Relaxed crystal structures

SrNb2O6 (C2/c), relaxed in r2SCAN:
{"group": "C2/c", "cell": {"a": 16.285, "b": 5.041, "c": 5.662, "beta": 89.45}, "sites": [["Sr", "4e", 0, 0.2788, 0.25], ["Nb", "8f", 0.1686, 0.244, 0.6994], ["O", "8f", 0.0729, 0.1041, 0.6035], ["O", "8f", 0.1288, 0.4499, 0.9488], ["O", "8f", 0.2211, 0.0505, 0.366]]}
